Relaxed structures from a DFT study of B on Ge's site at the 90° Shockley partial in Ge (Fd-3m)

They can include metastable forms and reference structures, such as a clean host or a free molecule. Learned potentials proposed many of the starting structures, and made any amorphous part.

The defect in the dipole's cell (BGe575, charge +1), relaxed in r2SCAN:
576
Lattice="19.6782 -19.7375 0.0104 21.9969 19.7375 -0.0297 0 0 16.0607" pbc="T T T"
Ge 20.5 -16.853 0.015
Ge 22.785 -16.017 0.015
Ge 15.729 -13.567 0.011
Ge 22.692 -13.554 0.01
Ge 18.048 -12.738 0.013
Ge 24.973 -12.689 0.007
Ge 11.008 -10.302 0.017
Ge 18.019 -10.268 0.01
Ge 24.948 -10.242 0.003
Ge 20.342 -9.449 0.006
Ge 20.378 -6.983 0.009
Ge 15.731 -6.159 0.004
Ge 22.703 -6.162 0.001
Ge 29.584 -6.179 0.005
Ge 8.616 -6.145 0.01
Ge 8.531 -3.667 0
Ge 15.838 -3.687 0.007
Ge 22.841 -3.698 -0.006
Ge 3.829 -2.879 0.022
Ge 18.211 -2.88 0.005
Ge 18.527 -0.425 0.013
Ge 1.127 0.414 0.03
Ge 20.861 0.413 -0.009
Ge 35.517 2.812 0
Ge 7.674 2.924 -0.003
Ge 21.158 2.869 0.004
Ge 14.36 3.025 0.018
Ge 30.623 3.568 0.031
Ge 23.506 3.694 0
Ge 37.82 3.702 -0.007
Ge 16.664 3.765 0.006
Ge 30.651 6.074 0.012
Ge 16.723 6.204 0.008
Ge 23.617 6.159 0.001
Ge 32.997 6.929 -0.011
Ge 19.03 7.004 0.001
Ge 25.959 6.965 0.002
Ge 25.989 9.438 0
Ge 19.049 9.456 0.003
Ge 14.455 10.26 0.021
Ge 21.355 10.277 -0.005
Ge 28.321 10.256 0.01
Ge 21.316 12.739 -0.009
Ge 28.294 12.736 -0.003
Ge 16.713 13.508 -0.019
Ge 23.623 13.559 -0.01
Ge 23.52 16.024 -0.013
Ge 18.867 16.829 -0.027
Ge 31.907 -3.001 0.14
Ge 3.492 -0.412 0.082
Ge 7.952 0.453 0.074
Ge 14.424 12.691 0.05
Ge 13.929 0.646 0.278
Ge 32.475 -0.659 0.672
Ge 11.607 0.653 1.307
Ge 34.785 -0.637 1.719
Ge 11.043 3.007 1.843
Ge 12.2 -6.084 1.945
Ge 12.238 -3.578 1.879
Ge 24.349 0.396 1.934
Ge 8.716 7.074 1.94
Ge 17.038 -16.856 2.02
Ge 19.335 -16.018 2.023
Ge 19.228 -13.556 2.018
Ge 26.122 -13.52 2
Ge 14.501 -12.798 2.018
Ge 21.532 -12.732 2.015
Ge 14.5 -10.299 2.011
Ge 21.5 -10.27 2.012
Ge 28.374 -10.24 1.981
Ge 16.838 -9.464 2.019
Ge 30.688 -9.483 2.001
Ge 9.841 -9.441 2.026
Ge 23.804 -9.437 2.012
Ge 30.675 -7.064 2.004
Ge 16.877 -6.982 2.023
Ge 23.838 -6.982 2.011
Ge 9.846 -6.93 2.014
Ge 19.222 -6.17 2.017
Ge 26.148 -6.169 1.999
Ge 5.032 -3.689 2.036
Ge 19.345 -3.7 2.02
Ge 26.246 -3.713 2.004
Ge 35.209 -3.025 2.005
Ge 21.7 -2.88 2.001
Ge 28.56 -2.925 2.007
Ge 7.356 -2.827 2.045
Ge 14.683 -2.814 1.993
Ge 28.808 -0.462 1.954
Ge 21.978 -0.421 1.992
Ge 17.496 0.422 2.044
Ge 39.361 0.414 1.984
Ge 4.263 2.89 2.016
Ge 17.722 2.881 2.019
Ge 24.667 2.852 1.995
Ge 34.168 3.525 1.998
Ge 27.064 3.625 1.983
Ge 20.045 3.7 2.014
Ge 6.51 3.772 1.982
Ge 13.271 3.91 1.995
Ge 34.158 6.048 1.992
Ge 27.136 6.112 1.996
Ge 20.151 6.162 2.011
Ge 13.294 6.319 2.006
Ge 29.495 6.912 2.036
Ge 15.609 7.037 2.015
Ge 22.472 6.987 2.008
Ge 29.511 9.419 2.014
Ge 15.607 9.466 2.024
Ge 22.504 9.454 2.007
Ge 17.903 10.281 2.008
Ge 24.827 10.271 2.005
Ge 17.86 12.729 2.003
Ge 24.799 12.743 2.002
Ge 20.151 13.553 1.999
Ge 27.119 13.576 2.004
Ge 20.033 16.008 1.983
Ge 22.32 16.843 1.988
Ge 22.011 19.31 2
Ge 32.968 -6.282 2.099
Ge 15.18 -0.379 2.091
Ge 4.669 0.435 2.088
Ge 31.71 2.751 2.109
Ge 32.941 -3.858 2.154
Ge 7.084 -0.354 2.198
Ge 31.101 0.342 2.411
Ge 11.742 -0.354 3.61
Ge 35.752 0.347 3.823
Ge 11.132 -2.764 3.912
Ge 38.167 -0.44 3.934
Ge 27.673 0.365 3.94
Ge 9.889 3.859 3.865
Ge 9.87 6.284 3.925
Ge 20.507 -16.85 4.031
Ge 22.79 -16.011 4.033
Ge 15.722 -13.585 4.02
Ge 22.686 -13.556 4.024
Ge 18.043 -12.751 4.023
Ge 24.976 -12.726 4.018
Ge 11.007 -10.308 4.028
Ge 18.019 -10.281 4.022
Ge 24.937 -10.278 4.016
Ge 20.34 -9.46 4.019
Ge 27.231 -9.461 3.999
Ge 13.335 -9.431 4.01
Ge 20.379 -6.994 4.02
Ge 27.233 -7.032 4.011
Ge 13.353 -6.925 3.987
Ge 29.544 -6.302 4.013
Ge 22.699 -6.167 4.017
Ge 8.685 -6.059 4.032
Ge 15.715 -6.131 4.028
Ge 29.563 -3.897 4.029
Ge 36.322 -3.773 4.042
Ge 22.814 -3.706 4.016
Ge 15.801 -3.648 4.037
Ge 8.672 -3.535 4.025
Ge 3.796 -2.889 4.032
Ge 18.201 -2.866 4.032
Ge 25.135 -2.888 4.01
Ge 3.473 -0.422 4.037
Ge 25.357 -0.429 3.986
Ge 1.145 0.421 4.011
Ge 20.883 0.408 4.037
Ge 28.169 2.798 4.037
Ge 35.481 2.819 3.979
Ge 14.291 2.921 3.984
Ge 21.174 2.867 4.018
Ge 7.622 3.021 4.016
Ge 16.607 3.712 4.02
Ge 23.524 3.687 4.005
Ge 37.804 3.681 3.988
Ge 16.698 6.168 4.023
Ge 23.63 6.159 4.01
Ge 32.998 6.919 4.011
Ge 19.01 6.982 4.015
Ge 25.977 6.962 4.005
Ge 12.16 7.079 4.017
Ge 19.036 9.438 4.013
Ge 26.009 9.448 4.007
Ge 12.148 9.497 4.022
Ge 14.465 10.246 4.042
Ge 21.342 10.267 4.013
Ge 28.345 10.287 4.014
Ge 21.305 12.729 4.009
Ge 28.341 12.787 4.006
Ge 16.716 13.521 4.024
Ge 23.611 13.55 4.006
Ge 23.492 16.011 3.999
Ge 18.892 16.843 3.997
Ge 18.51 -0.41 4.091
Ge 14.034 0.455 4.068
Ge 30.611 3.566 4.146
Ge 30.646 6.072 4.08
Ge 14.443 12.669 4.074
Ge 31.796 -3.01 4.18
Ge 8.049 0.632 4.301
Ge 31.235 -0.658 4.718
Ge 10.36 0.643 5.344
Ge 28.918 -0.656 5.76
Ge 34.887 -0.456 5.949
Ge 39.345 0.406 5.94
Ge 10.923 2.986 5.875
Ge 17.011 -16.865 6.032
Ge 19.316 -16.031 6.036
Ge 19.218 -13.566 6.035
Ge 26.121 -13.505 6.041
Ge 14.549 -12.745 6.028
Ge 21.524 -12.743 6.033
Ge 14.525 -10.265 6.015
Ge 21.489 -10.281 6.031
Ge 28.382 -10.25 6.005
Ge 23.793 -9.456 6.024
Ge 30.683 -9.453 6.04
Ge 9.839 -9.448 6.038
Ge 16.858 -9.448 6.027
Ge 16.892 -6.976 6.025
Ge 23.819 -7.005 6.028
Ge 30.673 -7.032 6.048
Ge 9.846 -6.941 6.035
Ge 19.234 -6.168 6.027
Ge 26.126 -6.204 6.024
Ge 12.193 -6.092 6.011
Ge 26.191 -3.765 6.028
Ge 5.015 -3.71 6.028
Ge 19.36 -3.704 6.032
Ge 12.225 -3.588 5.986
Ge 28.495 -3.032 6.046
Ge 21.713 -2.879 6.035
Ge 35.159 -2.925 6.029
Ge 7.32 -2.821 6.021
Ge 21.998 -0.423 6.04
Ge 24.334 0.411 6.023
Ge 4.269 2.902 6.03
Ge 17.708 2.874 6.03
Ge 24.645 2.866 6.027
Ge 20.041 3.693 6.02
Ge 27.022 3.658 6.033
Ge 34.31 3.658 6.025
Ge 6.522 3.795 6.045
Ge 13.231 3.756 6.004
Ge 27.12 6.135 6.028
Ge 34.227 6.136 6.015
Ge 13.261 6.205 6.017
Ge 20.148 6.159 6.022
Ge 15.574 6.991 6.032
Ge 22.473 6.977 6.017
Ge 8.731 7.053 5.961
Ge 15.59 9.432 6.049
Ge 22.504 9.445 6.017
Ge 29.501 9.444 6.03
Ge 17.894 10.247 6.023
Ge 24.827 10.259 6.014
Ge 17.865 12.694 6.02
Ge 24.793 12.73 6.01
Ge 20.148 13.552 6.015
Ge 27.112 13.558 6.012
Ge 20.04 16.014 6.015
Ge 22.33 16.847 6.012
Ge 22.032 19.318 5.982
Ge 32.976 -6.267 6.087
Ge 32.94 -3.845 6.145
Ge 14.638 -2.813 6.067
Ge 6.804 -0.382 6.131
Ge 4.5 0.432 6.069
Ge 17.324 0.428 6.098
Ge 31.987 2.791 6.137
Ge 29.469 6.954 6.055
Ge 14.897 -0.343 6.205
Ge 32.609 0.378 6.436
Ge 10.23 -0.388 7.623
Ge 10.856 -2.802 7.918
Ge 27.975 0.292 7.892
Ge 36.035 0.375 7.923
Ge 9.892 3.849 7.915
Ge 20.5 -16.853 8.045
Ge 22.785 -16.017 8.045
Ge 15.73 -13.566 8.043
Ge 22.692 -13.554 8.041
Ge 18.049 -12.738 8.044
Ge 24.973 -12.688 8.039
Ge 11.008 -10.301 8.047
Ge 18.02 -10.267 8.041
Ge 24.948 -10.242 8.036
Ge 13.343 -9.457 8.025
Ge 20.342 -9.449 8.039
Ge 27.249 -9.421 8.013
Ge 13.378 -6.967 8.002
Ge 20.379 -6.982 8.041
Ge 27.275 -6.979 8.037
Ge 15.731 -6.159 8.033
Ge 22.704 -6.162 8.039
Ge 8.616 -6.145 8.04
Ge 36.287 -3.792 8.029
Ge 8.531 -3.667 8.029
Ge 15.838 -3.687 8.035
Ge 18.211 -2.88 8.034
Ge 18.526 -0.425 8.043
Ge 25.54 -0.441 7.968
Ge 38.337 -0.437 7.984
Ge 20.861 0.413 8.022
Ge 28.221 2.774 8.006
Ge 35.519 2.814 8.035
Ge 7.674 2.924 8.029
Ge 21.158 2.869 8.034
Ge 14.36 3.025 8.049
Ge 23.506 3.694 8.032
Ge 37.821 3.703 8.025
Ge 16.663 3.765 8.036
Ge 30.652 6.077 8.046
Ge 16.723 6.204 8.04
Ge 23.616 6.159 8.031
Ge 9.864 6.273 7.971
Ge 32.997 6.93 8.02
Ge 19.03 7.004 8.031
Ge 25.958 6.965 8.032
Ge 12.158 7.065 8.021
Ge 25.988 9.438 8.029
Ge 12.143 9.494 8.039
Ge 19.049 9.456 8.034
Ge 21.355 10.277 8.025
Ge 28.32 10.256 8.04
Ge 21.316 12.74 8.023
Ge 28.294 12.736 8.027
Ge 16.713 13.509 8.017
Ge 23.623 13.56 8.02
Ge 23.52 16.025 8.018
Ge 18.871 16.829 8.022
Ge 29.586 -6.182 8.057
Ge 22.842 -3.697 8.053
Ge 29.594 -3.739 8.14
Ge 3.83 -2.879 8.052
Ge 25.187 -2.888 8.059
Ge 3.492 -0.412 8.114
Ge 1.127 0.414 8.061
Ge 7.952 0.453 8.105
Ge 30.625 3.571 8.075
Ge 14.455 10.26 8.056
Ge 14.425 12.691 8.09
Ge 31.912 -2.998 8.192
Ge 13.928 0.646 8.308
Ge 32.476 -0.652 8.715
Ge 11.606 0.652 9.337
Ge 34.786 -0.634 9.752
Ge 12.237 -3.578 9.908
Ge 11.043 3.005 9.875
Ge 19.23 -13.555 10.049
Ge 26.125 -13.515 10.032
Ge 14.5 -12.797 10.049
Ge 21.534 -12.73 10.046
Ge 14.5 -10.299 10.041
Ge 21.503 -10.269 10.044
Ge 28.378 -10.232 10.019
Ge 16.837 -9.464 10.05
Ge 23.806 -9.434 10.045
Ge 23.841 -6.981 10.045
Ge 9.846 -6.929 10.044
Ge 19.219 -6.17 10.048
Ge 26.147 -6.163 10.049
Ge 12.199 -6.084 9.975
Ge 21.684 -2.878 10.042
Ge 14.681 -2.815 10.021
Ge 28.833 -0.554 10.027
Ge 21.976 -0.42 10.023
Ge 24.348 0.396 9.972
Ge 39.364 0.417 10.017
Ge 4.265 2.892 10.046
Ge 17.722 2.881 10.049
Ge 24.665 2.853 10.027
Ge 34.167 3.525 10.032
Ge 27.059 3.634 10.022
Ge 20.044 3.701 10.043
Ge 6.511 3.776 10.013
Ge 13.273 3.905 10.03
Ge 34.158 6.048 10.023
Ge 27.134 6.119 10.028
Ge 20.151 6.162 10.04
Ge 13.296 6.313 10.044
Ge 15.61 7.038 10.047
Ge 22.471 6.988 10.037
Ge 8.718 7.081 9.973
Ge 29.511 9.421 10.045
Ge 22.505 9.454 10.036
Ge 17.904 10.28 10.04
Ge 24.827 10.273 10.034
Ge 17.86 12.727 10.038
Ge 24.799 12.744 10.032
Ge 20.152 13.553 10.032
Ge 27.12 13.577 10.034
Ge 20.042 16.008 10.022
Ge 22.327 16.845 10.023
Ge 22.013 19.312 10.032
Ge 17.041 -16.855 10.052
Ge 19.337 -16.016 10.054
Ge 9.84 -9.44 10.056
Ge 30.675 -9.433 10.057
Ge 16.875 -6.982 10.053
Ge 30.644 -7.002 10.101
Ge 32.955 -6.271 10.125
Ge 5.034 -3.689 10.066
Ge 19.334 -3.7 10.053
Ge 26.314 -3.714 10.072
Ge 35.166 -3.027 10.062
Ge 7.358 -2.827 10.075
Ge 15.179 -0.381 10.119
Ge 4.67 0.436 10.119
Ge 17.494 0.422 10.073
Ge 31.713 2.741 10.146
Ge 29.494 6.915 10.068
Ge 15.608 9.467 10.059
Ge 32.884 -3.851 10.241
Ge 7.084 -0.354 10.229
Ge 28.68 -3.047 10.319
Ge 31.101 0.33 10.463
Ge 11.743 -0.355 11.64
Ge 11.133 -2.764 11.943
Ge 35.752 0.35 11.853
Ge 9.89 3.86 11.896
Ge 24.986 -12.704 12.048
Ge 24.961 -10.249 12.047
Ge 20.339 -9.459 12.05
Ge 13.333 -9.432 12.04
Ge 27.258 -9.41 12.03
Ge 27.304 -6.97 12.043
Ge 13.352 -6.926 12.018
Ge 22.695 -6.166 12.047
Ge 29.546 -5.978 12.047
Ge 22.811 -3.706 12.046
Ge 25.135 -2.901 12.04
Ge 25.363 -0.439 12.015
Ge 38.166 -0.438 11.965
Ge 1.149 0.425 12.042
Ge 27.678 0.36 11.963
Ge 35.483 2.821 12.01
Ge 14.294 2.914 12.014
Ge 21.171 2.869 12.047
Ge 7.623 3.022 12.046
Ge 23.52 3.691 12.034
Ge 37.805 3.683 12.019
Ge 23.629 6.162 12.039
Ge 9.872 6.285 11.955
Ge 32.996 6.918 12.041
Ge 19.012 6.981 12.045
Ge 25.974 6.971 12.034
Ge 12.159 7.085 12.047
Ge 19.039 9.437 12.043
Ge 26.008 9.454 12.036
Ge 21.344 10.266 12.043
Ge 28.345 10.29 12.044
Ge 21.307 12.729 12.039
Ge 28.342 12.789 12.037
Ge 23.613 13.55 12.037
Ge 23.5 16.012 12.03
Ge 18.889 16.845 12.027
Ge 20.512 -16.845 12.062
Ge 22.795 -16.003 12.063
Ge 15.722 -13.584 12.051
Ge 22.696 -13.544 12.054
Ge 18.042 -12.751 12.053
Ge 11.006 -10.308 12.059
Ge 18.018 -10.281 12.052
Ge 20.377 -6.994 12.051
Ge 8.685 -6.058 12.062
Ge 15.713 -6.131 12.058
B 29.568 -3.883 12.071
Ge 36.318 -3.772 12.072
Ge 15.793 -3.648 12.068
Ge 8.672 -3.535 12.055
Ge 3.801 -2.888 12.063
Ge 18.189 -2.865 12.062
Ge 3.475 -0.421 12.068
Ge 18.506 -0.41 12.121
Ge 20.878 0.411 12.066
Ge 14.036 0.45 12.098
Ge 28.167 2.795 12.065
Ge 16.608 3.712 12.051
Ge 30.645 6.07 12.109
Ge 16.7 6.167 12.053
Ge 12.145 9.506 12.053
Ge 14.462 10.255 12.072
Ge 14.431 12.678 12.103
Ge 16.709 13.521 12.054
Ge 31.519 -3.135 12.205
Ge 30.607 3.564 12.174
Ge 8.049 0.633 12.332
Ge 31.218 -0.716 12.743
Ge 10.361 0.642 13.374
Ge 28.603 -3.136 13.799
Ge 28.91 -0.706 13.758
Ge 10.924 2.985 13.904
Ge 14.523 -10.267 14.045
Ge 28.386 -10.242 14.029
Ge 30.671 -9.404 14.046
Ge 30.645 -6.972 14.019
Ge 26.123 -6.2 14.034
Ge 12.193 -6.092 14.042
Ge 26.258 -3.767 14.023
Ge 12.224 -3.588 14.018
Ge 35.113 -2.928 14.03
Ge 34.88 -0.457 13.974
Ge 24.329 0.412 14.042
Ge 39.345 0.407 13.97
Ge 27.015 3.672 14.049
Ge 13.233 3.751 14.031
Ge 34.224 6.131 14.044
Ge 13.264 6.199 14.039
Ge 22.473 6.978 14.048
Ge 8.733 7.06 13.988
Ge 22.504 9.445 14.048
Ge 24.827 10.26 14.046
Ge 17.864 12.692 14.045
Ge 24.794 12.731 14.042
Ge 20.147 13.553 14.044
Ge 27.113 13.559 14.043
Ge 20.047 16.015 14.038
Ge 22.334 16.849 14.039
Ge 22.033 19.32 14.012
Ge 17.012 -16.865 14.062
Ge 19.317 -16.03 14.066
Ge 19.219 -13.566 14.064
Ge 26.123 -13.5 14.069
Ge 14.546 -12.748 14.058
Ge 21.525 -12.741 14.062
Ge 21.492 -10.281 14.06
Ge 23.795 -9.453 14.051
Ge 9.839 -9.447 14.068
Ge 16.855 -9.449 14.057
Ge 16.889 -6.977 14.055
Ge 23.821 -7.005 14.055
Ge 9.846 -6.941 14.066
Ge 32.963 -6.259 14.121
Ge 19.231 -6.169 14.056
Ge 32.879 -3.838 14.118
Ge 5.017 -3.71 14.06
Ge 19.349 -3.704 14.059
Ge 21.697 -2.878 14.054
Ge 7.322 -2.821 14.052
Ge 14.636 -2.814 14.1
Ge 21.994 -0.422 14.067
Ge 4.502 0.433 14.1
Ge 17.323 0.427 14.129
Ge 4.27 2.905 14.06
Ge 17.708 2.874 14.061
Ge 24.642 2.868 14.053
Ge 20.04 3.693 14.051
Ge 34.304 3.652 14.053
Ge 6.523 3.799 14.074
Ge 27.117 6.145 14.053
Ge 20.148 6.159 14.053
Ge 15.575 6.993 14.06
Ge 29.469 6.955 14.083
Ge 15.591 9.435 14.074
Ge 29.501 9.445 14.061
Ge 17.896 10.246 14.052
Ge 6.805 -0.381 14.161
Ge 14.897 -0.345 14.237
Ge 31.983 2.772 14.157
Ge 32.592 0.351 14.444
Ge 10.23 -0.387 15.653
Ge 10.856 -2.801 15.95
Ge 27.958 0.303 15.861
Ge 36.029 0.373 15.948
Ge 9.892 3.849 15.944
Ge 27.249 -9.421 16.037
Ge 13.378 -6.967 16.033
Ge 27.274 -6.979 16.047
Ge 36.281 -3.793 16.019
Ge 29.589 -3.734 16.002
Ge 25.186 -2.889 16.029
Ge 25.532 -0.44 15.987
Ge 38.333 -0.437 16.011
Ge 28.216 2.78 16.007
Ge 9.864 6.273 15.997
Ge 12.158 7.064 16.033
Ge 12.144 9.493 16.029
Ge 13.343 -9.457 16.055
